Relaxed surfaces of MnGa3WNb11O36 (P1)

Miller indices refer to the conventional cell with roughly a = 8.5 Å, b = 9.8 Å, c = 7.4 Å, alpha = 88.2°, beta = 85.3°, gamma = 89.7°. A slab's termination, or an adsorbate's site, needn't be the most stable one. Unless it was free, the lattice is the bulk crystal's, which may come from another functional.

A (001) slab (6 Ga, 2 Mn, 22 Nb, 72 O and 2 W atoms, net moment 10 μB), relaxed in r2SCAN with the first 44 atoms held:
104
Lattice="8.4903 0 0 0.0393 9.8255 0 0 0 29.7768" pbc="T T F"
O 7.1 6.251 12.403
O 4.222 6.919 12.411
O 7.015 1.311 12.516
O 4.235 1.945 12.457
O 1.253 6.571 12.59
O 1.209 1.652 12.671
Nb 5.363 5.314 12.744
Nb 5.306 0.312 12.78
Nb 2.811 2.92 13.069
Nb 2.774 7.781 13.121
Nb 7.889 2.79 13.282
Nb 7.944 7.673 13.319
O 0.948 8.987 13.406
O 0.953 4.212 13.462
O 3.67 4.506 13.488
O 6.44 3.858 13.581
O 6.467 8.724 13.606
O 3.665 9.379 13.566
O 5.511 1.16 14.846
O 5.524 6.159 14.757
Mn 1.277 0.65 14.89
O 2.685 2.229 14.867
Ga 1.291 5.498 14.861
O 2.627 6.892 14.856
O 8.325 2.191 15.02
O 8.41 6.834 14.989
O 4.443 3.992 16.155
O 1.441 4.179 16.19
O 7.269 4.496 16.224
O 1.444 8.894 16.182
O 4.521 8.924 16.224
O 7.264 9.388 16.193
Nb 5.617 5.564 16.438
W 5.718 0.574 16.484
Nb 3.061 2.973 16.766
Nb 3.058 7.956 16.835
Nb 8.267 3.109 16.935
Nb 8.352 7.903 17.045
O 4.102 1.496 17.186
O 6.767 1.996 17.204
O 3.984 6.408 17.219
O 6.777 6.99 17.21
O 1.299 1.709 17.349
O 1.273 6.607 17.429
O 5.063 5.829 7.197
O 5.09 0.928 7.334
O 0.9 8.188 8.541
O 0.866 3.232 8.559
O 3.716 3.715 8.618
O 6.672 3.94 8.697
O 3.851 8.711 8.706
O 6.626 8.929 8.748
Nb 5.097 5.193 8.767
W 5.139 0.284 8.893
Nb 2.462 2.746 9.502
Nb 2.489 7.713 9.492
O 3.581 1.259 9.637
Nb 7.774 2.781 9.602
O 3.482 6.186 9.552
O 6.48 6.44 9.571
Nb 7.824 7.66 9.614
O 6.388 1.516 9.686
O 0.756 1.329 10.092
O 0.761 6.281 10.072
O 5.183 4.626 11.145
O 2.285 3.748 11.16
O 2.319 8.658 11.169
O 5.196 9.504 11.15
O 8.059 3.693 11.286
O 8.051 8.593 11.28
Ga 0.861 0.163 11.514
Ga 0.878 5.096 11.487
O 5.781 4.653 18.47
O 5.802 9.581 18.461
O 2.879 3.888 18.552
O 2.875 8.865 18.578
Ga 1.493 0.441 18.722
O 0.162 3.94 18.681
Ga 1.561 5.218 18.65
O 0.161 8.904 18.702
O 7.466 6.575 19.815
O 7.446 1.588 19.897
O 4.764 1.994 19.904
O 4.788 6.963 19.89
O 1.785 6.557 19.961
Nb 5.9 0.47 20.07
O 1.734 1.738 20.06
Nb 5.937 5.37 20.052
Nb 3.403 7.977 20.601
Nb 3.384 3.038 20.659
Nb 8.459 2.926 20.814
Nb 8.429 7.903 20.752
O 4.396 4.571 21.023
O 1.592 8.995 21.001
O 7.128 4.194 21.128
O 4.396 9.461 21.091
O 1.611 4.148 21.164
O 7.086 9.073 21.203
Ga 1.77 5.857 21.746
Mn 1.821 0.835 22.066
O 3.263 2.186 22.237
O 0.28 6.829 22.235
O 3.168 6.975 22.161
O 0.2 2.014 22.339

A (1-10) slab (6 Ga, 2 Mn, 22 Nb, 72 O and 2 W atoms, net moment 10 μB), relaxed in r2SCAN with the first 42 atoms held:
104
Lattice="7.3956 0 0 -1.0239 12.971 0 0 0 27.6534" pbc="T T F"
Nb 1.896 0.748 11.595
Nb 5.563 0.773 11.647
O 6.591 9.654 11.573
O 1.675 8.39 11.876
O 7.25 1.677 12.048
Ga 7.1 3.6 11.953
O 3.348 5.803 11.965
W 0.825 10.09 12.046
Ga 3.698 3.909 12.09
Nb 4.489 10.264 12.057
O 0.416 11.988 12.09
Nb 1.567 6.552 12.291
Nb 5.282 6.752 12.363
O 2.8 10.713 12.435
O 5.637 4.68 12.597
O 4.399 8.377 12.704
O 0.997 4.602 12.875
O -0.365 7.056 13.013
O 4.948 0.425 13.333
O 2.304 1.345 13.292
O 5.358 10.667 13.796
O 0.627 9.85 13.857
O 3.422 4.018 14.006
O 2.059 6.65 14.339
O 5.896 2.691 14.454
O 4.785 6.384 14.499
O 7.366 0.336 14.718
Nb 5.356 4.415 14.861
Nb 1.665 4.502 14.864
O 1.52 12.057 15.019
Nb 1.634 0.857 15.109
O -0.282 5.16 15.145
Mn -0.427 7.27 15.117
O 3.168 9.505 15.107
Nb 5.321 0.92 15.232
Ga 3.515 7.596 15.227
O 1.204 2.786 15.265
O 3.673 1.45 15.625
Nb 1.516 10.329 15.615
Nb 5.159 10.476 15.611
O 5.412 8.517 15.874
O 4.131 12.026 15.942
O 2.92 9.736 7.595
O 5.329 8.185 7.849
O -0.055 2.582 7.987
O -0.454 5.994 7.961
O 1.594 12.039 8.096
O -0.792 10.595 8.229
O 1.867 4.47 8.349
O 0.975 8.236 8.327
O 4.336 11.86 8.31
O 3.224 1.884 8.379
O 3.242 6.619 8.423
Nb 4.571 9.925 8.384
Nb 1.112 10.245 8.401
O 4.9 4.443 8.543
Nb 1.253 6.406 8.649
Nb 5.105 6.464 8.618
Ga 3.938 0.154 8.847
Mn 6.144 12.591 8.972
Nb 1.742 2.791 9.071
Nb 5.921 2.986 9.114
O 5.625 1.071 9.4
O 1.057 0.924 9.801
O -0.095 3.748 10.154
O 4.259 9.629 10.163
O 1.411 10.355 10.177
O 5.459 6.745 10.44
O 0.982 6.238 10.465
O 3.61 0.292 10.799
O 2.368 2.943 10.948
O 5.005 2.74 11.158
O 5.13 12.008 11.172
O 0.935 8.433 16.233
O -0.514 10.839 16.332
O 2.101 5.092 16.451
O 4.889 4.235 16.626
O 1.49 0.678 17.037
O 5.873 1.274 17.122
O 6.01 6.469 17.152
O 3.366 7.684 17.156
O 1.933 10.557 17.444
O 4.901 10.063 17.883
Nb 5.28 7.89 18.001
Nb 1.633 8.219 18.126
Ga -0.676 10.674 18.251
Nb 5.17 4.843 18.484
O -0.328 8.865 18.554
O 1.439 2.918 18.696
Ga 3.321 10.744 18.691
Nb 1.495 0.896 18.863
Nb 5.369 1.179 18.905
O 3.284 4.952 18.904
O 1.337 6.631 18.887
O 6.975 4.807 18.996
O 5.018 3.076 19.131
O 0.06 11.99 19.166
O 4.082 12.266 19.178
W 1.486 4.637 19.274
O 3.236 1.015 19.365
O 4.977 6.764 19.387
O 2.657 9.16 19.397
O 7.033 1.226 19.689
O 1.521 4.519 20.957
